Relaxed structures: Fm-3m TbTe(100) on I4/mcm Nb5Si3(100)

5 cells of TbTe(100) on 2 of Nb5Si3(100), with [031] along [010]; the film is strained by +4.0% and +3.2% in the plane and −0.9% along its normal. The learned potential PET-MAD placed the film on the substrate, for up to three pairs of terminations. DFT then relaxed up to 6 Å on each side of the interface, with the rest of the substrate held and the rest of the film rigid, and the same atoms of each slab alone.

The interface (60 Nb, 36 Si, 20 Tb and 20 Te atoms), relaxed in r2SCAN+rVV10:
136
Lattice="0 10.0308 0 -10.103 0 0 0 0 40.32" pbc="T T F"
Si -5.054 1.534 7.339
Si -0.003 1.534 7.339
Si -7.581 8.493 7.336
Si -2.529 8.493 7.336
Nb -5.051 4.095 7.943
Nb 0 4.095 7.943
Nb -7.582 5.937 7.94
Nb -2.531 5.937 7.94
Nb -7.577 0.841 8.366
Nb -2.526 0.841 8.366
Nb -10.1 9.186 8.37
Nb -5.048 9.186 8.37
Si -7.577 3.43 8.906
Si -2.526 3.43 8.906
Si -5.057 6.596 8.903
Si -0.005 6.596 8.903
Nb -10.099 2.236 9.877
Nb -5.047 2.236 9.877
Nb -7.58 7.793 9.876
Nb -2.528 7.793 9.876
Si -8.839 0 10.554
Si -6.314 -0.001 10.553
Si -3.788 0 10.554
Si -1.263 -0.001 10.553
Nb -8.841 5.017 10.614
Nb -6.316 5.015 10.617
Nb -3.789 5.017 10.614
Nb -1.264 5.015 10.617
Nb -7.574 2.214 11.367
Nb -2.522 2.214 11.367
Nb -5.053 7.817 11.364
Nb -0.001 7.817 11.364
Si -10.1 3.367 12.254
Si -5.049 3.367 12.254
Si -7.579 6.663 12.254
Si -2.528 6.663 12.254
Nb -5.051 0.765 12.78
Nb 0 0.765 12.78
Nb -7.577 9.265 12.78
Nb -2.526 9.265 12.78
Nb -7.577 4.25 13.402
Nb -2.526 4.25 13.402
Nb -5.051 5.781 13.402
Nb 0 5.781 13.402
Si -7.577 1.65 13.948
Si -2.526 1.65 13.948
Si -5.051 8.381 13.948
Si 0 8.381 13.948
Nb -5.051 2.819 14.833
Nb 0 2.819 14.833
Nb -7.577 7.212 14.833
Nb -2.526 7.212 14.833
Nb -8.84 0 15.598
Nb -6.314 0 15.598
Nb -3.789 0 15.598
Nb -1.263 0 15.598
Si -8.84 5.015 15.598
Si -6.314 5.015 15.598
Si -3.789 5.015 15.598
Si -1.263 5.015 15.598
Nb -7.574 2.825 16.388
Nb -2.527 2.82 16.352
Nb -10.102 7.21 16.352
Nb -5.055 7.206 16.388
Si -0.02 1.646 17.261
Si -5.041 1.66 17.264
Si -7.589 8.37 17.264
Si -2.506 8.384 17.261
Nb -10.095 4.251 17.793
Nb -5.07 4.266 17.828
Nb -7.56 5.765 17.827
Nb -2.534 5.779 17.794
Nb -7.622 0.757 18.398
Nb -5.009 9.274 18.399
Nb -2.498 0.751 18.462
Nb -0.029 9.278 18.462
Si -2.594 3.36 18.887
Si -10.036 6.668 18.887
Si -7.572 3.365 18.996
Si -5.056 6.666 18.997
Nb -10.069 2.172 19.855
Nb -5.048 2.263 19.878
Nb -7.582 7.767 19.879
Nb -2.562 7.857 19.855
Nb -1.262 5.013 20.405
Si -6.316 0.001 20.509
Nb -8.893 4.981 20.627
Nb -3.736 5.046 20.625
Si -3.813 0.076 20.691
Nb -6.314 5.016 20.664
Si -8.819 9.951 20.691
Si -1.265 10.029 20.775
Nb -2.441 2.278 21.226
Nb -0.088 7.749 21.225
Nb -7.516 2.117 21.32
Nb -5.123 7.913 21.323
Tb -9.703 0.866 23.223
Tb -5.101 2.961 23.209
Tb -7.541 7.044 23.213
Tb -2.935 9.157 23.224
Te -8.262 3.95 23.428
Tb -1.272 5.011 23.427
Te -4.393 6.057 23.418
Te -6.315 10.014 23.528
Te -2.269 2.107 23.937
Te -0.267 7.914 23.935
Te -9.354 1.018 26.62
Te -5.342 2.985 26.602
Tb -8.33 4.033 26.601
Tb -4.317 5.962 26.594
Te -7.313 7.006 26.607
Te -3.311 8.968 26.616
Tb -6.335 10.017 26.629
Te -1.279 4.989 26.665
Tb -2.342 1.941 26.794
Tb -0.221 8.028 26.795
Te -2.294 1.978 29.647
Te -8.356 3.984 29.647
Te -4.315 5.99 29.647
Te -0.274 7.996 29.647
Te -6.335 10.003 29.647
Tb -9.364 0.973 29.891
Tb -5.323 2.979 29.891
Tb -1.281 4.985 29.891
Tb -7.343 6.991 29.891
Tb -3.302 8.998 29.891
Tb -2.295 1.973 32.541
Tb -8.357 3.98 32.541
Tb -4.316 5.986 32.541
Tb -0.275 7.992 32.541
Tb -6.336 9.998 32.541
Te -9.369 0.971 33.013
Te -5.328 2.977 33.013
Te -1.287 4.983 33.013
Te -7.348 6.989 33.013
Te -3.307 8.996 33.013

The strained slab of Fm-3m TbTe(100) alone (20 Tb and 20 Te atoms), relaxed in r2SCAN+rVV10:
40
Lattice="0 10.0308 0 -10.103 0 0 0 0 23.04" pbc="T T F"
Te -2.164 1.904 6.684
Te -8.231 3.906 6.704
Te -4.186 5.915 6.687
Te -0.141 7.919 6.704
Te -6.217 9.924 6.696
Tb -9.248 0.902 7.226
Tb -5.187 2.895 7.23
Tb -1.17 4.914 7.227
Tb -7.202 6.903 7.228
Tb -3.18 8.93 7.231
Tb -2.224 1.933 9.796
Tb -8.256 3.95 9.815
Tb -4.224 5.957 9.799
Tb -0.208 7.961 9.814
Tb -6.22 9.979 9.807
Te -9.276 0.937 10.151
Te -5.236 2.953 10.158
Te -1.194 4.941 10.153
Te -7.263 6.969 10.152
Te -3.218 8.958 10.159
Te -2.271 2.002 12.973
Te -8.332 4.008 12.973
Te -4.291 6.014 12.973
Te -0.25 8.02 12.973
Te -6.312 10.026 12.973
Tb -9.34 0.997 13.217
Tb -5.299 3.003 13.217
Tb -1.258 5.009 13.217
Tb -7.32 7.015 13.217
Tb -3.279 9.021 13.217
Tb -2.272 1.997 15.867
Tb -8.334 4.003 15.867
Tb -4.292 6.009 15.867
Tb -0.251 8.015 15.867
Tb -6.313 10.022 15.867
Te -9.345 0.994 16.339
Te -5.304 3.001 16.339
Te -1.263 5.007 16.339
Te -7.325 7.013 16.339
Te -3.284 9.019 16.339

The interface (60 Nb, 36 Si, 20 Tb and 20 Te atoms), relaxed in r2SCAN+rVV10:
136
Lattice="0 10.0308 0 -10.103 0 0 0 0 40.32" pbc="T T F"
Nb -7.581 0.714 7.117
Nb -2.53 0.714 7.117
Nb -5.052 9.311 7.114
Nb 0 9.311 7.114
Si -7.581 3.23 7.558
Si -2.53 3.23 7.558
Si -5.058 6.802 7.559
Si -0.007 6.802 7.559
Nb -10.101 2.168 8.328
Nb -5.049 2.168 8.328
Nb -7.58 7.868 8.325
Nb -2.528 7.868 8.325
Nb -8.84 5.018 9.096
Nb -6.314 5.014 9.1
Nb -3.789 5.018 9.096
Nb -1.262 5.014 9.1
Si -8.84 0.001 9.207
Si -6.314 0 9.206
Si -3.788 0.001 9.207
Si -1.262 0 9.206
Nb -7.574 2.169 9.984
Nb -2.523 2.169 9.984
Nb -5.052 7.864 9.984
Nb 0 7.864 9.984
Si -10.1 3.369 10.765
Si -5.048 3.369 10.765
Si -7.578 6.664 10.763
Si -2.526 6.664 10.763
Nb -10.102 0.781 11.361
Nb -5.05 0.781 11.361
Nb -7.575 9.252 11.359
Nb -2.523 9.252 11.359
Nb -7.577 4.253 11.951
Nb -2.525 4.253 11.951
Nb -5.051 5.782 11.953
Nb 0 5.782 11.953
Si -7.577 1.65 12.51
Si -2.526 1.65 12.51
Si -5.051 8.381 12.51
Si 0 8.381 12.51
Nb -5.051 2.819 13.395
Nb 0 2.819 13.395
Nb -7.577 7.212 13.395
Nb -2.526 7.212 13.395
Nb -8.84 0 14.161
Nb -6.314 0 14.161
Nb -3.789 0 14.161
Nb -1.263 0 14.161
Si -8.84 5.015 14.161
Si -6.314 5.015 14.161
Si -3.789 5.015 14.161
Si -1.263 5.015 14.161
Nb -7.577 2.819 14.926
Nb -2.526 2.819 14.926
Nb -5.051 7.212 14.926
Nb 0 7.212 14.926
Si -5.051 1.65 15.811
Si 0 1.65 15.811
Si -7.577 8.381 15.811
Si -2.526 8.381 15.811
Nb -5.051 4.246 16.37
Nb -10.099 4.265 16.373
Nb -7.581 5.766 16.372
Nb -2.526 5.784 16.369
Nb -7.589 0.774 16.987
Nb -2.526 0.794 16.979
Nb -5.053 9.235 16.98
Nb -10.091 9.257 16.988
Si -2.542 3.414 17.543
Si -5.037 6.614 17.542
Si -7.575 3.366 17.564
Si -0.002 6.664 17.566
Nb -5.077 2.143 18.343
Nb -2.5 7.888 18.34
Nb -10.076 2.165 18.36
Nb -7.607 7.864 18.362
Si -8.842 0 19.189
Si -3.788 0.003 19.165
Si -1.241 0.016 19.15
Nb -8.84 5.014 19.196
Nb -6.3 4.969 19.244
Nb -1.274 5.056 19.239
Si -6.34 10.014 19.15
Nb -3.787 5.016 19.326
Nb -2.534 2.184 19.894
Nb -5.037 7.85 19.882
Nb -7.559 2.18 20.05
Nb -0.018 7.848 20.053
Si -0.085 3.277 20.717
Si -7.477 6.743 20.718
Si -5.027 3.153 20.771
Si -2.542 6.873 20.766
Nb -5.11 0.65 21.285
Nb -10.086 0.802 21.341
Nb -7.608 9.217 21.336
Nb -2.48 9.372 21.281
Tb -8.844 5.029 22.587
Tb -2.745 2.964 22.841
Tb -4.913 6.935 22.754
Tb -7.034 1.204 23.728
Tb -0.587 8.748 23.71
Te -3.811 9.981 23.789
Te -5.958 4.177 23.902
Te -1.675 5.769 23.889
Te -10.052 1.919 23.985
Te -7.668 8.031 23.97
Te -6.825 0.998 26.945
Tb -9.878 1.929 26.933
Te -2.827 2.947 26.939
Tb -5.851 4.035 26.901
Tb -1.779 5.911 26.893
Tb -7.852 8.011 26.929
Te -0.797 8.943 26.94
Tb -3.808 9.987 26.857
Te -8.866 4.971 26.974
Te -4.8 6.999 26.952
Te -9.874 1.964 29.907
Te -5.832 3.97 29.907
Te -1.791 5.976 29.907
Te -7.853 7.982 29.907
Te -3.812 9.988 29.907
Tb -6.84 0.959 30.15
Tb -2.799 2.965 30.15
Tb -8.861 4.971 30.15
Tb -4.82 6.977 30.15
Tb -0.778 8.983 30.15
Tb -9.875 1.959 32.8
Tb -5.833 3.965 32.8
Tb -1.792 5.971 32.8
Tb -7.854 7.978 32.8
Tb -3.813 9.984 32.8
Te -6.846 0.956 33.273
Te -2.804 2.963 33.273
Te -8.866 4.969 33.273
Te -4.825 6.975 33.273
Te -0.784 8.981 33.273

The interface (60 Nb, 36 Si, 20 Tb and 20 Te atoms), relaxed in r2SCAN+rVV10:
136
Lattice="0 10.0308 0 -10.103 0 0 0 0 40.32" pbc="T T F"
Nb -10.098 2.696 7.285
Nb -5.046 2.696 7.285
Nb -7.572 7.335 7.284
Nb -2.52 7.335 7.284
Si -8.835 5.016 7.71
Si -6.308 5.016 7.712
Si -3.784 5.016 7.71
Si -1.257 5.016 7.712
Nb -6.314 0.007 7.934
Nb -1.262 0.007 7.934
Nb -8.843 10.026 7.935
Nb -3.792 10.026 7.935
Nb -7.57 2.828 8.622
Nb -2.519 2.828 8.622
Nb -10.096 7.205 8.623
Nb -5.045 7.205 8.623
Si -5.051 1.646 9.566
Si 0 1.646 9.566
Si -7.573 8.387 9.564
Si -2.521 8.387 9.564
Nb -10.098 4.263 10.009
Nb -5.046 4.263 10.009
Nb -7.574 5.771 10.007
Nb -2.522 5.771 10.007
Nb -7.578 0.768 10.7
Nb -2.527 0.768 10.7
Nb -5.053 9.267 10.7
Nb -0.001 9.267 10.7
Si -7.578 3.377 11.21
Si -2.527 3.377 11.21
Si -5.053 6.655 11.211
Si -0.002 6.655 11.211
Nb -5.051 2.197 12.108
Nb 0 2.197 12.108
Nb -7.577 7.834 12.108
Nb -2.526 7.834 12.108
Si -8.84 0 12.873
Si -6.314 0 12.873
Si -3.789 0 12.873
Si -1.263 0 12.873
Nb -8.84 5.015 12.873
Nb -6.314 5.015 12.873
Nb -3.789 5.015 12.873
Nb -1.263 5.015 12.873
Nb -7.577 2.197 13.639
Nb -2.526 2.197 13.639
Nb -5.051 7.834 13.639
Nb 0 7.834 13.639
Si -5.051 3.365 14.524
Si 0 3.365 14.524
Si -7.577 6.666 14.524
Si -2.526 6.666 14.524
Nb -5.051 0.765 15.07
Nb 0 0.765 15.07
Nb -7.577 9.265 15.07
Nb -2.526 9.265 15.07
Nb -7.577 4.25 15.692
Nb -2.526 4.25 15.692
Nb -5.051 5.781 15.692
Nb 0 5.781 15.692
Si -7.588 1.643 16.209
Si -2.52 1.641 16.248
Si -5.047 8.402 16.218
Si -0.015 8.38 16.246
Nb -5.044 2.828 17.121
Nb -0.014 2.783 17.115
Nb -7.586 7.21 17.099
Nb -2.514 7.243 17.12
Nb -8.859 0.011 17.871
Nb -6.327 0.018 17.883
Nb -3.801 0.007 17.904
Si -8.854 4.989 17.913
Si -6.316 5.022 17.872
Si -3.758 5.05 17.903
Si -1.252 5.011 17.921
Nb -1.279 10.014 17.921
Nb -7.58 2.8 18.576
Nb -5.065 7.25 18.569
Nb -2.529 2.813 18.659
Nb -10.086 7.203 18.665
Si -7.612 8.41 19.544
Si -5.058 1.65 19.605
Si -10.101 1.503 19.688
Si -2.611 8.489 19.705
Nb -5.05 4.264 20.008
Nb -7.521 5.813 20.032
Nb -0.033 4.065 20.09
Nb -2.457 5.928 20.087
Nb -7.583 0.802 20.608
Nb -5.182 9.252 20.646
Nb -2.566 0.927 20.714
Nb -0.028 9.034 20.687
Si -7.489 3.388 21.127
Si -5.018 6.677 21.104
Si -2.651 3.594 21.17
Si -9.928 6.364 21.182
Tb -5.081 2.534 22.678
Tb -9.627 1.4 22.764
Tb -3.129 8.441 22.787
Tb -7.442 6.894 22.983
Tb -1.366 5.045 23.311
Te -6.491 9.889 23.346
Te -0.164 8.235 23.719
Te -2.417 1.436 23.768
Te -8.553 4.098 23.911
Te -4.48 5.619 23.881
Tb -2.456 1.848 26.728
Te -1.455 4.891 26.73
Te -7.521 6.921 26.733
Tb -0.439 7.924 26.716
Te -3.48 8.88 26.736
Tb -6.495 9.914 26.657
Te -9.506 0.887 26.757
Te -5.473 2.858 26.753
Tb -8.499 3.859 26.811
Tb -4.518 5.916 26.792
Te -2.437 1.879 29.729
Te -8.499 3.885 29.729
Te -4.457 5.891 29.729
Te -0.416 7.897 29.729
Te -6.478 9.903 29.729
Tb -9.507 0.874 29.973
Tb -5.465 2.88 29.973
Tb -1.424 4.886 29.973
Tb -7.486 6.892 29.973
Tb -3.445 8.898 29.973
Tb -2.438 1.874 32.623
Tb -8.5 3.88 32.623
Tb -4.458 5.886 32.623
Tb -0.417 7.893 32.623
Tb -6.479 9.899 32.623
Te -9.512 0.872 33.095
Te -5.471 2.878 33.095
Te -1.429 4.884 33.095
Te -7.491 6.89 33.095
Te -3.45 8.896 33.095
